Relaxed structures: Pmc21 InGaN2(100) [wurtzite (11-20)] on Fd-3m Si(110)

2 cells of InGaN2(100) on 3 of Si(110), with [001] along [001]; the film is strained by −0.3% and −1.5% in the plane and +0.9% along its normal. The learned potential PET-MAD placed the film on the substrate, for up to three pairs of terminations. DFT then relaxed up to 6 Å on each side of the interface, with the rest of the substrate held and the rest of the film rigid, and the same atoms of each slab alone.

The strained slab of Pmc21 InGaN2(100) [wurtzite (11-20)] alone (28 Ga, 28 In and 56 N atoms), relaxed in r2SCAN+rVV10:
112
Lattice="0 5.431 0 -11.5209 0 0 0 0 35.84" pbc="T T F"
N -7.995 1.753 6.969
N -2.234 1.753 6.969
In -9.98 2.405 7.04
In -4.219 2.405 7.04
N -10.143 4.468 6.968
N -4.382 4.468 6.968
In -8.158 5.121 7.04
In -2.397 5.121 7.04
N -11.125 1.522 8.59
N -5.365 1.522 8.59
Ga -7.132 2.299 8.607
Ga -1.372 2.299 8.607
N -7.012 4.238 8.59
N -1.252 4.237 8.59
Ga -11.005 5.015 8.607
Ga -5.245 5.015 8.606
N -7.997 1.754 10.319
N -2.236 1.754 10.319
In -10.078 2.303 10.301
In -4.318 2.303 10.301
N -10.14 4.468 10.319
N -4.38 4.468 10.319
In -8.059 5.02 10.301
In -2.299 5.02 10.301
N -11.113 1.529 11.984
N -5.353 1.529 11.984
Ga -7.12 2.313 11.984
Ga -1.36 2.313 11.984
N -7.027 4.248 11.986
N -1.266 4.248 11.986
Ga -11.017 5.02 11.985
Ga -5.256 5.02 11.985
N -8 1.76 13.669
N -2.239 1.76 13.669
In -10.075 2.303 13.669
In -4.315 2.303 13.669
N -10.143 4.469 13.67
N -4.383 4.469 13.67
In -8.066 5.028 13.671
In -2.306 5.028 13.671
N -11.113 1.529 15.354
N -5.353 1.529 15.354
Ga -7.12 2.313 15.355
Ga -1.36 2.313 15.355
N -7.027 4.248 15.356
N -1.266 4.248 15.356
Ga -11.017 5.02 15.355
Ga -5.256 5.02 15.355
N -8 1.76 17.039
N -2.239 1.76 17.039
In -10.075 2.303 17.039
In -4.315 2.303 17.039
N -10.143 4.469 17.04
N -4.383 4.469 17.04
In -8.066 5.028 17.041
In -2.306 5.028 17.041
N -11.113 1.529 18.724
N -5.353 1.529 18.724
Ga -7.12 2.313 18.725
Ga -1.36 2.313 18.725
N -7.027 4.248 18.726
N -1.266 4.248 18.726
Ga -11.017 5.02 18.725
Ga -5.256 5.02 18.725
N -8 1.76 20.409
N -2.239 1.76 20.409
In -10.075 2.303 20.409
In -4.315 2.303 20.409
N -10.143 4.469 20.41
N -4.383 4.469 20.41
In -8.066 5.028 20.411
In -2.306 5.028 20.411
N -11.113 1.529 22.094
N -5.353 1.529 22.094
Ga -7.12 2.313 22.095
Ga -1.36 2.313 22.095
N -7.027 4.248 22.096
N -1.266 4.248 22.096
Ga -11.017 5.02 22.095
Ga -5.256 5.02 22.095
N -8 1.76 23.779
N -2.239 1.76 23.779
In -10.075 2.303 23.779
In -4.315 2.303 23.779
N -10.143 4.469 23.78
N -4.383 4.469 23.78
In -8.066 5.028 23.782
In -2.306 5.028 23.782
Ga -7.105 2.316 25.43
Ga -1.345 2.316 25.43
Ga -11.037 5.03 25.429
Ga -5.276 5.03 25.429
N -11.095 1.539 25.481
N -5.334 1.539 25.481
N -7.048 4.255 25.48
N -1.287 4.255 25.48
N -7.988 1.73 27.111
N -2.227 1.73 27.111
N -10.154 4.448 27.11
N -4.394 4.448 27.11
In -10.037 2.285 27.216
In -4.277 2.285 27.216
In -8.104 5 27.217
In -2.344 5 27.217
Ga -6.894 2.394 28.555
Ga -1.134 2.394 28.555
Ga -11.244 5.109 28.556
Ga -5.484 5.109 28.556
N -11.083 1.478 28.883
N -5.323 1.478 28.883
N -7.057 4.192 28.885
N -1.296 4.192 28.885

The interface (28 Ga, 6 H, 28 In, 56 N and 72 Si atoms), relaxed in r2SCAN+rVV10:
190
Lattice="0 5.431 0 -11.5209 0 0 0 0 60.48" pbc="T T F"
H -11.513 2.223 7.279
H -7.673 2.223 7.279
H -3.832 2.223 7.279
H -9.589 4.58 7.279
H -5.749 4.58 7.279
H -1.909 4.58 7.279
Si -9.593 0.02 8.495
Si -5.753 0.02 8.495
Si -1.913 0.02 8.495
Si -11.513 1.355 8.496
Si -7.672 1.355 8.496
Si -3.832 1.355 8.496
Si -11.515 2.723 10.395
Si -7.675 2.723 10.395
Si -3.834 2.723 10.395
Si -9.594 4.077 10.394
Si -5.754 4.077 10.394
Si -1.914 4.077 10.394
Si -9.599 0.004 12.309
Si -5.758 0.004 12.309
Si -1.918 0.004 12.309
Si -11.517 1.359 12.308
Si -7.677 1.359 12.308
Si -3.836 1.359 12.308
Si -7.681 2.716 14.223
Si -3.84 2.716 14.223
Si 0 2.716 14.223
Si -9.601 4.073 14.223
Si -5.76 4.073 14.223
Si -1.92 4.073 14.223
Si -9.601 0 16.143
Si -5.76 0 16.143
Si -1.92 0 16.143
Si -7.681 1.358 16.143
Si -3.84 1.358 16.143
Si 0 1.358 16.143
Si -7.681 2.716 18.063
Si -3.84 2.716 18.063
Si 0 2.716 18.063
Si -9.601 4.073 18.063
Si -5.76 4.073 18.063
Si -1.92 4.073 18.063
Si -9.601 0 19.983
Si -5.76 0 19.983
Si -1.92 0 19.983
Si -7.681 1.358 19.983
Si -3.84 1.358 19.983
Si 0 1.358 19.983
Si -7.681 2.716 21.903
Si -3.84 2.716 21.903
Si 0 2.716 21.903
Si -9.601 4.073 21.903
Si -5.76 4.073 21.903
Si -1.92 4.073 21.903
Si -9.601 0 23.823
Si -5.76 0 23.823
Si -1.92 0 23.823
Si -7.681 1.358 23.823
Si -3.84 1.358 23.823
Si 0 1.358 23.823
Si -3.821 2.761 25.681
Si -5.784 4.005 25.66
Si -11.506 2.679 25.81
Si -7.732 2.692 25.755
Si -9.628 4.082 25.787
Si -1.885 4.094 25.772
Si -3.887 1.373 27.526
Si -5.746 5.408 27.482
Si -1.923 0.133 27.632
Si -7.692 1.227 27.615
Si -11.493 1.413 27.845
Si -9.641 5.349 27.803
Si -3.945 2.7 29.404
Si -5.745 4.167 29.412
Si -7.425 2.58 29.464
Si -2.159 4.212 29.477
Si -0.209 2.862 29.772
Si -9.501 3.968 29.781
N -7.065 1.823 31.119
N -0.853 1.977 31.214
N -2.44 4.626 31.21
N -8.674 4.555 31.315
Ga -6.785 5.301 31.26
Ga -0.587 5.425 31.303
Ga -2.749 2.576 31.442
Ga -8.646 2.655 31.756
In -5.758 2.644 32.825
In -3.739 5.333 32.799
N -5.878 4.83 32.955
N -3.693 2.073 33.051
In -0.087 2.743 33.062
In -9.578 5.392 33.065
N -9.567 2.094 33.244
N -0.089 4.872 33.153
N -6.778 1.921 34.595
N -2.816 4.635 34.625
N -1.117 1.917 34.707
Ga -2.874 2.696 34.726
N -8.466 4.629 34.702
Ga -6.697 5.4 34.676
Ga -1.039 5.413 34.738
Ga -8.542 2.702 34.795
N -9.488 2.134 36.379
N -3.728 2.134 36.379
In -5.803 2.677 36.379
In -0.043 2.677 36.379
N -5.871 4.843 36.38
N -0.111 4.843 36.38
In -9.555 5.402 36.381
In -3.794 5.402 36.381
N -6.841 1.903 38.064
N -1.081 1.903 38.064
Ga -8.609 2.687 38.065
Ga -2.848 2.687 38.065
N -8.515 4.622 38.066
N -2.755 4.622 38.066
Ga -6.745 5.395 38.065
Ga -0.984 5.395 38.065
N -9.488 2.134 39.749
N -3.728 2.134 39.749
In -5.803 2.677 39.749
In -0.043 2.677 39.749
N -5.871 4.843 39.75
N -0.111 4.843 39.75
In -9.555 5.402 39.751
In -3.794 5.402 39.751
N -6.841 1.903 41.434
N -1.081 1.903 41.434
Ga -8.609 2.687 41.435
Ga -2.848 2.687 41.435
N -8.515 4.622 41.436
N -2.755 4.622 41.436
Ga -6.745 5.395 41.435
Ga -0.984 5.395 41.435
N -9.488 2.134 43.119
N -3.728 2.134 43.119
In -5.803 2.677 43.119
In -0.043 2.677 43.119
N -5.871 4.843 43.12
N -0.111 4.843 43.12
In -9.555 5.402 43.121
In -3.794 5.402 43.121
N -6.841 1.903 44.804
N -1.081 1.903 44.804
Ga -8.609 2.687 44.805
Ga -2.848 2.687 44.805
N -8.515 4.622 44.806
N -2.755 4.622 44.806
Ga -6.745 5.395 44.805
Ga -0.984 5.395 44.805
N -9.488 2.134 46.49
N -3.728 2.134 46.49
In -5.803 2.677 46.489
In -0.043 2.677 46.489
N -5.871 4.843 46.49
N -0.111 4.843 46.49
In -9.555 5.402 46.492
In -3.794 5.402 46.492
N -6.841 1.903 48.175
N -1.081 1.903 48.175
Ga -8.609 2.687 48.175
Ga -2.848 2.687 48.175
N -8.515 4.622 48.176
N -2.755 4.622 48.176
Ga -6.745 5.395 48.175
Ga -0.984 5.395 48.175
N -9.482 2.134 49.848
N -3.722 2.134 49.848
In -5.803 2.68 49.849
In -0.043 2.68 49.849
N -5.87 4.848 49.849
N -0.11 4.848 49.849
In -9.549 5.398 49.855
In -3.788 5.398 49.855
N -6.847 1.9 51.565
N -1.087 1.9 51.565
Ga -8.616 2.675 51.558
Ga -2.856 2.675 51.558
N -8.505 4.614 51.568
N -2.744 4.614 51.568
Ga -6.736 5.391 51.56
Ga -0.976 5.391 51.56
In -9.666 0.069 53.101
In -3.906 0.069 53.101
In -11.444 2.787 53.095
In -5.684 2.787 53.095
N -9.469 2.12 53.2
N -3.708 2.12 53.2
N -5.885 4.839 53.206
N -0.124 4.839 53.206

The strained slab of Pmc21 InGaN2(100) [wurtzite (11-20)] alone (28 Ga, 28 In and 56 N atoms), relaxed in r2SCAN+rVV10:
112
Lattice="0 5.431 0 -11.5209 0 0 0 0 35.84" pbc="T T F"
N -6.819 1.813 6.957
N -1.059 1.813 6.957
N -8.548 4.528 6.958
N -2.788 4.528 6.958
Ga -6.978 0.015 7.287
Ga -1.218 0.015 7.287
Ga -8.389 2.731 7.287
Ga -2.628 2.731 7.287
In -5.769 2.613 8.622
In -0.009 2.613 8.622
In -9.597 5.329 8.623
In -3.837 5.329 8.623
N -9.482 2.053 8.733
N -3.721 2.053 8.733
N -5.885 4.768 8.733
N -0.125 4.768 8.733
N -6.826 1.862 10.359
N -1.066 1.862 10.359
Ga -8.595 2.64 10.407
Ga -2.835 2.64 10.407
N -8.542 4.579 10.361
N -2.781 4.579 10.361
Ga -6.771 5.353 10.408
Ga -1.011 5.353 10.408
N -9.492 2.081 12.059
N -3.731 2.081 12.059
In -5.807 2.624 12.058
In -0.047 2.624 12.058
N -5.875 4.79 12.059
N -0.114 4.79 12.059
In -9.559 5.349 12.061
In -3.798 5.349 12.061
N -6.845 1.85 13.743
N -1.085 1.85 13.743
Ga -8.613 2.634 13.744
Ga -2.852 2.634 13.744
N -8.519 4.569 13.745
N -2.759 4.569 13.745
Ga -6.749 5.341 13.744
Ga -0.988 5.341 13.744
N -9.492 2.081 15.429
N -3.731 2.081 15.429
In -5.807 2.624 15.428
In -0.047 2.624 15.428
N -5.875 4.79 15.43
N -0.114 4.79 15.43
In -9.559 5.349 15.431
In -3.798 5.349 15.431
N -6.845 1.85 17.114
N -1.085 1.85 17.114
Ga -8.613 2.634 17.114
Ga -2.852 2.634 17.114
N -8.519 4.569 17.116
N -2.759 4.569 17.116
Ga -6.749 5.341 17.114
Ga -0.988 5.341 17.114
N -9.492 2.081 18.799
N -3.731 2.081 18.799
In -5.807 2.624 18.799
In -0.047 2.624 18.799
N -5.875 4.79 18.8
N -0.114 4.79 18.8
In -9.559 5.349 18.801
In -3.798 5.349 18.801
N -6.845 1.85 20.484
N -1.085 1.85 20.484
Ga -8.613 2.634 20.484
Ga -2.852 2.634 20.484
N -8.519 4.569 20.486
N -2.759 4.569 20.486
Ga -6.749 5.341 20.484
Ga -0.988 5.341 20.484
N -9.492 2.081 22.169
N -3.731 2.081 22.169
In -5.807 2.624 22.169
In -0.047 2.624 22.169
N -5.875 4.79 22.17
N -0.114 4.79 22.17
In -9.559 5.349 22.171
In -3.798 5.349 22.171
N -6.845 1.85 23.854
N -1.085 1.85 23.854
Ga -8.613 2.634 23.854
Ga -2.852 2.634 23.854
N -8.519 4.569 23.856
N -2.759 4.569 23.856
Ga -6.749 5.341 23.855
Ga -0.988 5.341 23.855
N -9.486 2.08 25.528
N -3.726 2.08 25.528
In -5.807 2.627 25.529
In -0.046 2.627 25.529
N -5.874 4.794 25.529
N -0.114 4.794 25.529
In -9.553 5.344 25.534
In -3.792 5.344 25.534
N -6.851 1.847 27.245
N -1.091 1.847 27.245
Ga -8.62 2.622 27.237
Ga -2.86 2.622 27.237
N -8.509 4.561 27.248
N -2.748 4.561 27.248
Ga -6.74 5.338 27.239
Ga -0.98 5.338 27.239
In -9.67 0.016 28.781
In -3.91 0.016 28.781
In -11.448 2.734 28.775
In -5.688 2.734 28.775
N -9.473 2.067 28.88
N -3.712 2.067 28.88
N -5.888 4.786 28.885
N -0.128 4.786 28.885
